Relaxed crystal structures

CaGa2S4 (I-4), relaxed in r2SCAN+rVV10:
{"group": "I-4", "cell": {"a": 6.31, "c": 7.928}, "sites": [["Ca", "2a", 0, 0, 0], ["Ga", "2b", 0, 0, 0.5], ["Ga", "2c", 0, 0.5, 0.25], ["S", "8g", 0.2017, 0.225, 0.3458]]}

SrGa2S4 (I-4), relaxed in r2SCAN+rVV10:
{"group": "I-4", "cell": {"a": 6.501, "c": 7.915}, "sites": [["Sr", "2a", 0, 0, 0], ["Ga", "2b", 0, 0, 0.5], ["Ga", "2c", 0, 0.5, 0.25], ["S", "8g", 0.1872, 0.2228, 0.3421]]}
